Relaxed structures: Fm-3m ZrN(100) on Fm-3m KF(100)

5 cells of ZrN(100) on 4 of KF(100), with [031] along [011]; the film is strained by +3.0% and +3.0% in the plane and −0.9% along its normal. The learned potential PET-MAD placed the film on the substrate, for up to three pairs of terminations. DFT then relaxed up to 6 Å on each side of the interface, with the rest of the substrate held and the rest of the film rigid, and the same atoms of each slab alone.

The interface (28 F, 28 K, 30 N and 30 Zr atoms), relaxed in r2SCAN+rVV10:
116
Lattice="7.4622 0 0 0 7.4622 0 0 0 44.8" pbc="T T F"
K 0 0 7.208
K 3.731 0 7.208
F 1.865 1.864 7.23
F 5.596 1.864 7.23
K 0 3.731 7.208
K 3.731 3.731 7.208
F 1.865 5.595 7.23
F 5.596 5.595 7.23
F 0.004 0.005 9.841
F 3.735 0.005 9.841
F 0.004 3.737 9.841
F 3.735 3.737 9.841
K 1.875 1.873 9.854
K 5.606 1.873 9.854
K 1.875 5.604 9.854
K 5.606 5.604 9.854
K 0 0 12.498
K 3.731 0 12.498
F 1.866 1.866 12.498
F 5.597 1.866 12.498
K 0 3.731 12.498
K 3.731 3.731 12.498
F 1.866 5.597 12.498
F 5.597 5.597 12.498
F 0 0 15.136
F 3.731 0 15.136
K 1.866 1.866 15.136
K 5.597 1.866 15.136
F 0 3.731 15.136
F 3.731 3.731 15.136
K 1.866 5.597 15.136
K 5.597 5.597 15.136
K 0 0 17.774
K 3.731 0 17.774
F 1.866 1.866 17.774
F 5.597 1.866 17.774
K 0 3.731 17.774
K 3.731 3.731 17.774
F 1.866 5.597 17.774
F 5.597 5.597 17.774
F 0.005 0.043 20.445
K 5.603 1.842 20.421
K 1.85 1.859 20.422
F 7.447 3.656 20.444
K 1.851 5.578 20.383
K 5.602 5.583 20.384
F 3.727 0.052 20.47
F 3.725 3.647 20.468
F 5.555 5.508 22.845
F 1.892 5.623 22.845
K 7.271 3.724 23.226
K 3.572 3.795 23.173
K 3.87 7.348 23.171
K 0.176 7.398 23.224
F 1.692 2.175 23.849
F 5.76 1.478 23.853
N 0.739 0.294 26.13
N 6.717 3.337 26.132
N 2.249 4.785 26.131
N 5.206 6.307 26.132
Zr 5.92 1.119 26.166
N 3.727 1.814 26.16
Zr 1.535 2.512 26.165
Zr 4.484 4.09 26.338
Zr 7.458 5.546 26.316
Zr 2.972 7 26.337
N 5.954 1.079 28.371
N 1.502 2.55 28.371
N 4.484 4.061 28.428
N 7.458 5.546 28.412
N 2.971 7.029 28.428
Zr 0.723 0.35 28.451
Zr 3.727 1.814 28.461
Zr 6.733 3.279 28.451
Zr 2.219 4.766 28.465
Zr 5.236 6.325 28.465
N 0.743 0.322 30.698
Zr 5.966 1.068 30.698
N 3.728 1.815 30.698
Zr 1.489 2.561 30.698
N 6.713 3.307 30.698
Zr 4.474 4.053 30.698
N 2.235 4.799 30.698
Zr 7.459 5.546 30.698
N 5.22 6.292 30.698
Zr 2.982 7.038 30.698
Zr 0.743 0.322 32.969
N 5.966 1.068 32.969
Zr 3.728 1.815 32.969
N 1.489 2.561 32.969
Zr 6.713 3.307 32.969
N 4.474 4.053 32.969
Zr 2.235 4.799 32.969
N 7.459 5.546 32.969
Zr 5.22 6.292 32.969
N 2.982 7.038 32.969
Zr 5.967 1.068 35.225
Zr 1.49 2.56 35.225
Zr 4.474 4.053 35.225
Zr 7.459 5.545 35.225
Zr 2.982 7.038 35.225
N 0.743 0.322 35.262
N 3.728 1.814 35.262
N 6.713 3.306 35.262
N 2.236 4.799 35.262
N 5.221 6.291 35.262
Zr 0.744 0.322 37.389
Zr 3.728 1.815 37.389
Zr 6.713 3.307 37.389
Zr 2.236 4.8 37.389
Zr 5.221 6.292 37.389
N 5.969 1.069 37.559
N 1.491 2.561 37.559
N 4.476 4.054 37.559
N 7.461 5.546 37.559
N 2.984 7.039 37.559

The strained slab of Fm-3m ZrN(100) alone (30 N and 30 Zr atoms), relaxed in r2SCAN+rVV10:
60
Lattice="7.4622 0 0 0 7.4622 0 0 0 25.6" pbc="T T F"
N 0.743 0.315 7.111
N 3.727 1.808 7.111
N 6.712 3.3 7.11
N 2.235 4.792 7.111
N 5.22 6.285 7.111
Zr 5.967 1.061 7.247
Zr 1.489 2.555 7.247
Zr 4.474 4.046 7.247
Zr 7.458 5.538 7.247
Zr 2.98 7.031 7.247
Zr 0.742 0.315 9.432
N 5.966 1.061 9.361
Zr 3.727 1.807 9.432
N 1.489 2.554 9.361
Zr 6.712 3.3 9.432
N 4.473 4.046 9.361
Zr 2.235 4.793 9.432
N 7.458 5.538 9.361
Zr 5.22 6.285 9.432
N 2.981 7.031 9.361
N 0.742 0.315 11.665
Zr 5.966 1.061 11.665
N 3.727 1.807 11.665
Zr 1.489 2.554 11.665
N 6.712 3.3 11.665
Zr 4.473 4.046 11.665
N 2.235 4.792 11.665
Zr 7.458 5.539 11.665
N 5.22 6.285 11.665
Zr 2.981 7.031 11.665
Zr 0.742 0.315 13.935
N 5.966 1.061 13.935
Zr 3.727 1.807 13.935
N 1.489 2.554 13.935
Zr 6.712 3.3 13.935
N 4.473 4.046 13.935
Zr 2.235 4.792 13.935
N 7.458 5.539 13.935
Zr 5.22 6.285 13.935
N 2.981 7.031 13.935
N 0.743 0.314 16.228
Zr 5.966 1.061 16.192
N 3.728 1.807 16.228
Zr 1.489 2.553 16.192
N 6.713 3.299 16.228
Zr 4.474 4.046 16.192
N 2.235 4.792 16.228
Zr 7.459 5.538 16.192
N 5.22 6.284 16.228
Zr 2.981 7.031 16.192
Zr 0.743 0.315 18.355
Zr 3.728 1.808 18.355
Zr 6.713 3.3 18.355
Zr 2.235 4.793 18.355
Zr 5.22 6.285 18.355
N 5.968 1.062 18.526
N 1.491 2.554 18.526
N 4.476 4.047 18.526
N 7.461 5.539 18.526
N 2.983 7.032 18.526
